Relaxed surfaces of RbAgHfTe2S (P21/m)

Miller indices refer to the conventional cell with roughly a = 8.9 Å, b = 4.0 Å, c = 10.4 Å, beta = 112.0°. A slab's termination, or an adsorbate's site, needn't be the most stable one. Unless it was free, the lattice is the bulk crystal's, which may come from another functional.

A (10-1) slab (8 Ag, 8 Hf, 8 Rb, 8 S and 16 Te atoms), relaxed in r2SCAN:
48
Lattice="8.166 0 0 0 10.865 0 0 0 31.8321" pbc="T T F"
Rb 5.053 8.022 8.344
Rb 7.179 2.912 8.419
Te 1.039 0.338 9.74
Te 5.079 0.413 9.756
Te 1.076 5.021 10.276
Te 5.069 5.005 10.322
S 7.13 8.081 10.841
S 3.074 8.089 10.859
Ag 1.049 2.401 11.597
Ag 5.089 2.434 11.673
Hf 3.046 10.489 11.739
Hf 7.16 10.485 11.718
Ag 7.189 4.419 12.13
Hf 1.018 7.171 12.128
Ag 3.034 4.401 12.218
Hf 5.108 7.181 12.213
S 1.015 9.587 13.074
S 5.108 9.603 13.081
Te 7.162 1.85 13.514
Te 3.052 1.831 13.552
Te 3.044 6.397 14.125
Te 7.163 6.369 14.107
Rb 1.022 3.872 15.924
Rb 5.104 3.879 15.897
Rb 3.062 9.738 15.935
Rb 7.144 9.744 15.908
Te 1.003 7.247 17.725
Te 5.122 7.219 17.707
Te 1.004 0.901 18.318
Te 5.114 0.92 18.28
S 3.058 4.013 18.751
S 7.151 4.029 18.758
Hf 3.058 6.436 19.62
Ag 5.132 9.215 19.614
Hf 7.148 6.445 19.704
Ag 0.977 9.198 19.702
Hf 1.006 3.131 20.114
Hf 5.12 3.127 20.093
Ag 3.077 0.318 20.159
Ag 7.117 0.35 20.235
S 1.036 5.535 20.991
S 5.092 5.527 20.973
Te 3.097 8.611 21.51
Te 7.09 8.596 21.556
Te 3.087 2.338 22.076
Te 7.127 2.413 22.092
Rb 0.987 10.704 23.413
Rb 3.113 5.594 23.488

A (10-1) slab (4 Ag, 4 Hf, 4 Rb, 4 S and 8 Te atoms), relaxed in r2SCAN with the first 8 atoms held:
24
Lattice="4.083 0 0 0 10.865 0 0 0 29.9952" pbc="T T F"
Te 3.062 10.453 12.251
Rb 3.062 2.913 14.088
Rb 1.021 7.952 14.07
Te 1.021 0.412 15.907
Te 1.021 4.978 16.418
S 3.062 8.096 16.921
Ag 1.021 2.412 17.811
Hf 3.062 10.497 17.862
Te 1.021 4.473 7.986
Te 1.021 8.993 8.515
S 3.062 1.265 8.991
Hf 3.062 3.647 9.856
Ag 1.021 6.449 9.893
Hf 1.021 0.45 10.306
Ag 3.062 8.432 10.325
S 1.021 2.79 11.314
Te 3.062 5.896 11.792
Hf 1.021 7.201 18.248
Ag 3.062 4.422 18.295
S 1.021 9.571 19.251
Te 3.062 1.832 19.728
Te 3.062 6.427 20.256
Rb 1.021 3.897 21.672
Rb 3.062 9.7 21.79

A (21-1) slab (8 Ag, 8 Hf, 8 Rb, 8 S and 16 Te atoms), relaxed in r2SCAN with the first 24 atoms held:
48
Lattice="11.24 0 0 -5.0977 10.4275 0 0 0 26.6878" pbc="T T F"
Ag 6.699 3.559 10.962
Te -2.817 5.808 11.145
Te 4.139 4.392 11.58
S 3.672 8.277 11.58
Hf 5.792 6.812 11.666
Rb 0.825 6.236 11.789
Rb 3.625 0.735 11.887
Hf 9.897 0.16 12.01
Te 0.31 2.579 12.096
S -4.32 9.122 12.096
Te 7.267 1.163 12.531
Ag 8.991 3.412 12.714
Ag 8.182 5.883 13.974
Te -1.334 8.132 14.157
S 10.253 0.173 14.592
Te 5.622 6.716 14.591
Hf -3.965 9.136 14.678
Rb 2.308 8.56 14.801
Rb 5.108 3.059 14.899
Hf 0.14 2.483 15.022
S 2.261 1.018 15.108
Te 1.794 4.903 15.108
Te 8.75 3.487 15.542
Ag -0.766 5.736 15.726
Te 6.781 3.48 8.019
S 2.521 6.138 8.17
Ag 5.07 1.321 8.399
Te 2.573 2.341 8.429
Rb -0.731 3.874 8.525
Rb -3.03 8.984 8.681
Hf 4.261 4.52 8.802
Te 10.018 0.238 9.005
Te 0.7 9.136 9.012
S 5.569 6.896 9.141
Hf 3.418 8.231 9.17
Ag 7.47 1.02 9.711
Ag -1.537 8.276 16.977
Hf 2.514 1.064 17.518
S 0.364 2.399 17.547
Te 5.233 0.16 17.676
Te -4.085 9.058 17.682
Hf 1.672 4.775 17.886
Rb 8.963 0.311 18.007
Rb 6.664 5.422 18.163
Te 3.36 6.955 18.259
Ag 0.862 7.974 18.288
S 3.412 3.158 18.518
Te -0.848 5.816 18.669

A (11-1) slab (6 Ag, 6 Hf, 6 Rb, 6 S and 12 Te atoms), relaxed in r2SCAN with the first 12 atoms held:
36
Lattice="9.8208 0 0 4.4883 9.8946 0 0 0 26.0201" pbc="T T F"
S 2.173 2.055 11.583
Hf 6.432 9.417 12.012
Rb 8.895 3.619 12.098
Ag 4.823 4.916 12.214
Te 7.011 6.741 12.85
Te 13.498 9.81 12.936
Te 5.539 2.394 13.084
Te 12.026 5.464 13.17
Ag 4.394 7.289 13.806
Rb 10.142 8.586 13.922
Hf 2.785 2.788 14.008
S 2.555 0.255 14.437
S 3.848 1.134 7.974
Rb 10.734 2.818 8.32
Te 8.664 6.275 8.251
Ag 6.813 4.22 8.841
Hf 7.903 8.882 8.844
Te 5.23 9.053 9.345
Te 4.101 4.689 9.382
Te 7.342 1.651 9.503
Rb 11.81 7.691 10.105
Ag 6.177 6.563 10.178
Hf 4.682 2.051 10.255
S 8.832 9.393 10.983
S 10.206 2.812 15.037
Hf 9.867 0.259 15.765
Ag 3.039 5.642 15.842
Rb 7.227 4.514 15.915
Te 7.206 0.659 16.517
Te 5.116 7.516 16.638
Te 3.987 3.151 16.675
Hf 11.134 3.323 17.176
Ag 12.224 7.985 17.179
Rb 8.303 9.387 17.7
Te 10.374 5.93 17.769
S 0.88 1.176 18.046

A (100) slab (4 Ag, 4 Hf, 4 Rb, 4 S and 8 Te atoms), relaxed in r2SCAN:
24
Lattice="4.083 0 0 0 10.4722 0 0 0 31.2246" pbc="T T F"
Te 1.021 8.674 8.197
Ag 1.021 0.879 8.372
Te 3.062 2.126 9.619
Rb 1.021 5.211 9.645
Hf 3.062 9.68 10.068
S 3.062 7.411 11.304
S 1.021 10.092 11.661
Hf 1.021 7.836 12.881
Rb 3.062 1.877 13.382
Te 1.021 5.004 13.353
Te 3.062 8.811 14.74
Ag 3.062 6.065 15.015
Ag 1.021 4.407 16.209
Te 1.021 1.661 16.484
Rb 1.021 8.595 17.843
Te 3.062 5.468 17.872
Hf 3.062 2.636 18.343
S 3.062 0.38 19.564
S 1.021 3.061 19.921
Hf 1.021 0.792 21.156
Rb 3.062 5.261 21.58
Te 1.021 8.346 21.605
Ag 3.062 9.593 22.853
Te 3.062 1.798 23.028
